Relaxed structures: P63/mmc Tm(10-10) on F-43m GaAs(110)

8 cells of Tm(10-10) on 7 of GaAs(110), with [1-21-1] along [1-1-4]; the film is strained by +1.3% and +0.0% in the plane and −0.5% along its normal. The learned potential PET-MAD placed the film on the substrate, for up to three pairs of terminations. DFT then relaxed up to 6 Å on each side of the interface, with the rest of the substrate held and the rest of the film rigid, and the same atoms of each slab alone.

The interface (As84Ga84Tm64), relaxed in r2SCAN+rVV10:
232
Lattice="3.9949 11.2994 0 -11.9848 5.6497 0 0 0 48" pbc="T T F"
As -0.008 1.229 6.675
As -7.998 6.878 6.675
As -4.003 6.878 6.675
As -0.008 6.878 6.675
As -7.998 12.528 6.675
As -4.003 12.528 6.675
As -0.008 12.528 6.675
Ga -2.005 2.421 7.344
Ga -9.995 8.071 7.344
Ga -6 8.071 7.344
Ga -2.005 8.071 7.344
Ga 1.99 8.071 7.344
Ga -6 13.72 7.344
Ga -2.005 13.72 7.344
Ga -0.001 0.015 8.828
Ga -7.991 5.665 8.828
Ga -3.996 5.665 8.828
Ga -0.001 5.665 8.828
Ga -7.991 11.314 8.828
Ga -3.996 11.314 8.828
Ga -0.001 11.314 8.828
As -5.995 4.246 8.928
As -2 4.246 8.928
As -9.99 9.896 8.928
As -5.995 9.896 8.928
As -2 9.896 8.928
As 1.995 9.896 8.928
As -5.995 15.546 8.928
As -0.001 1.387 10.894
Ga -1.998 2.811 10.926
As -7.991 7.037 10.894
As -3.996 7.037 10.894
As -0.001 7.037 10.894
Ga -9.988 8.46 10.926
Ga -5.992 8.46 10.926
Ga -1.998 8.46 10.926
Ga 1.997 8.461 10.926
As -7.991 12.687 10.894
As -3.996 12.687 10.894
As -0.001 12.687 10.894
Ga -5.992 14.11 10.926
Ga -1.998 14.11 10.926
Ga 0 0 12.908
As -5.992 4.237 12.908
As -1.997 4.237 12.908
Ga -7.99 5.65 12.908
Ga -3.995 5.65 12.908
Ga 0 5.65 12.908
As -9.987 9.887 12.908
As -5.992 9.887 12.908
As -1.998 9.887 12.908
As 1.998 9.887 12.908
Ga -7.99 11.299 12.908
Ga -3.995 11.299 12.908
Ga 0 11.299 12.908
As -5.992 15.537 12.908
As 0 1.412 14.905
Ga -5.992 2.825 14.905
Ga -1.998 2.825 14.905
As -7.99 7.062 14.905
As -3.995 7.062 14.905
As 0 7.062 14.905
Ga -9.987 8.475 14.905
Ga -5.992 8.475 14.905
Ga -1.997 8.475 14.905
Ga 1.998 8.475 14.905
As -7.99 12.712 14.905
As -3.995 12.712 14.905
As 0 12.712 14.905
Ga -5.992 14.124 14.905
Ga 0 0 16.902
As -5.992 4.237 16.902
As -1.997 4.237 16.902
Ga -7.99 5.65 16.902
Ga -3.995 5.65 16.902
Ga 0 5.65 16.902
As -9.987 9.887 16.902
As -5.992 9.887 16.902
As -1.998 9.887 16.902
As 1.998 9.887 16.902
Ga -7.99 11.299 16.902
Ga -3.995 11.299 16.902
Ga 0 11.299 16.902
As -5.992 15.537 16.902
As 0 1.412 18.9
Ga -5.992 2.825 18.9
Ga -1.998 2.825 18.9
As -7.99 7.062 18.9
As -3.995 7.062 18.9
As 0 7.062 18.9
Ga -9.987 8.475 18.9
Ga -5.992 8.475 18.9
Ga -1.997 8.475 18.9
Ga 1.998 8.475 18.9
As -7.99 12.712 18.9
As -3.995 12.712 18.9
As 0 12.712 18.9
Ga -5.992 14.124 18.9
Ga 0 0 20.897
As -5.992 4.237 20.897
As -1.997 4.237 20.897
Ga -7.99 5.65 20.897
Ga -3.995 5.65 20.897
Ga 0 5.65 20.897
As -9.987 9.887 20.897
As -5.992 9.887 20.897
As -1.998 9.887 20.897
As 1.998 9.887 20.897
Ga -7.99 11.299 20.897
Ga -3.995 11.299 20.897
Ga 0 11.299 20.897
As -5.992 15.537 20.897
As 0 1.412 22.895
Ga -5.992 2.825 22.895
Ga -1.998 2.825 22.895
As -7.99 7.062 22.895
As -3.995 7.062 22.895
As 0 7.062 22.895
Ga -9.987 8.475 22.895
Ga -5.992 8.475 22.895
Ga -1.997 8.475 22.895
Ga 1.998 8.475 22.895
As -7.99 12.712 22.895
As -3.995 12.712 22.895
As 0 12.712 22.895
Ga -5.992 14.124 22.895
As -5.945 4.335 24.779
Ga -0.067 5.606 24.84
As -9.978 9.986 24.752
Ga -3.995 11.274 24.846
As -5.997 15.577 24.85
Ga -7.992 5.664 24.915
As -1.961 9.926 24.87
Ga -7.919 11.3 24.885
Ga 0.076 11.312 24.93
As -2.031 4.187 24.967
Ga -11.938 5.718 24.954
Ga -3.972 5.728 24.966
As -5.974 9.83 24.98
As 2.068 9.884 24.955
As -3.848 12.952 26.578
Ga -5.786 3.029 26.802
As 0.008 7.038 26.802
Ga -2.062 8.461 26.808
Ga -5.966 14.187 26.829
Ga -10.011 8.967 26.886
As 0.189 1.406 27.02
Ga -1.833 2.768 27.008
As -8.062 6.993 26.967
Ga -6.036 8.361 27.011
Ga 2.024 8.474 26.975
As -7.892 12.62 26.959
As 0.084 12.677 26.988
As -3.987 6.973 27.124
Ga -3.781 11.818 28.648
Ga -5.547 4.499 28.742
As -2.208 9.778 28.915
Tm -9.851 11.543 28.977
As -6.072 15.369 28.997
As -1.436 4.05 29.144
Ga -0.718 6.483 29.08
Ga -0.165 11.246 29.093
Ga -7.791 5.609 29.193
Ga 0.103 0.309 29.314
Tm -9.502 7.968 29.314
As -6.935 9.382 29.251
Ga -6.857 11.975 29.256
As 1.706 8.865 29.406
As -2.246 13.565 29.763
Tm -3.609 6.346 29.968
Tm -3.501 2.654 30.235
Tm -4.512 9.959 30.602
Tm -4.792 13.475 30.843
Tm -8.03 14.121 31.033
Tm -0.797 8.531 31.128
As -10.101 9.813 31.314
Tm 1.808 10.923 31.258
Tm -9.801 5.474 31.411
Tm -0.23 2.101 31.497
Tm -6.738 7.525 31.51
Tm -6.208 4.274 31.648
Tm -0.748 5.268 31.575
Tm -1.706 11.79 31.739
Tm -7.517 10.858 31.766
Tm -3.848 8.156 33.359
Tm -3.528 4.759 33.593
Tm -9.44 7.833 33.627
Tm 1.446 8.901 33.741
Tm -4.493 11.718 33.677
Tm 0.947 12.706 33.703
Tm 1.948 5.557 33.802
Tm -4.766 15.251 33.846
Tm -7.935 16.779 34.382
Tm -7.455 13.226 34.523
Tm -0.538 3.374 34.72
Tm -6.449 6.179 34.668
Tm -1.011 6.851 34.653
Tm -6.877 9.64 34.718
Tm -1.485 10.327 34.654
Tm -1.938 13.843 34.663
Tm -3.22 2.994 36.662
Tm -9.212 5.819 36.662
Tm -3.719 6.525 36.662
Tm 1.774 7.232 36.662
Tm -9.711 9.35 36.662
Tm -4.218 10.056 36.662
Tm 1.275 10.763 36.662
Tm -4.718 13.588 36.662
Tm -0.225 1.585 37.757
Tm -6.217 4.41 37.757
Tm -0.724 5.116 37.757
Tm -6.716 7.941 37.757
Tm -1.223 8.647 37.757
Tm -7.216 11.472 37.757
Tm -1.723 12.178 37.757
Tm -7.715 15.003 37.757
Tm -3.47 4.756 39.736
Tm -9.462 7.581 39.736
Tm -3.969 8.287 39.736
Tm 1.524 8.993 39.736
Tm -9.962 11.112 39.736
Tm -4.468 11.818 39.736
Tm 1.025 12.524 39.736
Tm -4.968 15.349 39.736
Tm -0.475 3.346 40.871
Tm -6.468 6.171 40.871
Tm -0.974 6.877 40.871
Tm -6.967 9.702 40.871
Tm -1.474 10.408 40.871
Tm -7.466 13.233 40.871
Tm -1.973 13.939 40.871
Tm -7.966 16.764 40.871

The strained slab of P63/mmc Tm(10-10) alone (Tm64), relaxed in r2SCAN+rVV10:
64
Lattice="3.9949 11.2994 0 -11.9848 5.6497 0 0 0 24" pbc="T T F"
Tm -3.17 3.036 7.052
Tm -9.164 5.86 7.052
Tm -3.67 6.567 7.052
Tm 1.824 7.273 7.052
Tm -9.662 9.391 7.052
Tm -4.171 10.098 7.052
Tm 1.326 10.804 7.052
Tm -4.67 13.628 7.052
Tm -0.174 1.624 8.105
Tm -6.167 4.447 8.103
Tm -0.673 5.155 8.104
Tm -6.666 7.978 8.104
Tm -1.173 8.686 8.103
Tm -7.165 11.509 8.106
Tm -1.672 12.216 8.103
Tm -7.665 15.041 8.105
Tm -3.42 4.801 9.972
Tm -9.412 7.626 9.973
Tm -3.919 8.333 9.972
Tm 1.574 9.039 9.972
Tm -9.912 11.157 9.972
Tm -4.418 11.864 9.972
Tm 1.074 12.57 9.972
Tm -4.918 15.395 9.972
Tm -0.424 3.39 11.033
Tm -6.416 6.214 11.033
Tm -0.923 6.921 11.033
Tm -6.915 9.745 11.033
Tm -1.422 10.451 11.033
Tm -7.415 13.276 11.033
Tm -1.922 13.983 11.033
Tm -7.914 16.808 11.033
Tm -3.169 3.035 13.086
Tm -9.162 5.86 13.086
Tm -3.669 6.566 13.086
Tm 1.824 7.273 13.086
Tm -9.661 9.391 13.086
Tm -4.168 10.098 13.086
Tm 1.325 10.804 13.086
Tm -4.667 13.629 13.086
Tm -0.174 1.626 14.181
Tm -6.167 4.451 14.181
Tm -0.674 5.157 14.181
Tm -6.666 7.982 14.181
Tm -1.173 8.688 14.181
Tm -7.165 11.513 14.181
Tm -1.672 12.219 14.181
Tm -7.665 15.044 14.181
Tm -3.419 4.797 16.16
Tm -9.412 7.622 16.16
Tm -3.919 8.328 16.16
Tm 1.574 9.034 16.16
Tm -9.911 11.153 16.16
Tm -4.418 11.859 16.16
Tm 1.075 12.565 16.16
Tm -4.918 15.39 16.16
Tm -0.425 3.387 17.295
Tm -6.417 6.212 17.295
Tm -0.924 6.918 17.295
Tm -6.917 9.743 17.295
Tm -1.423 10.449 17.295
Tm -7.416 13.274 17.295
Tm -1.923 13.98 17.295
Tm -7.915 16.805 17.295
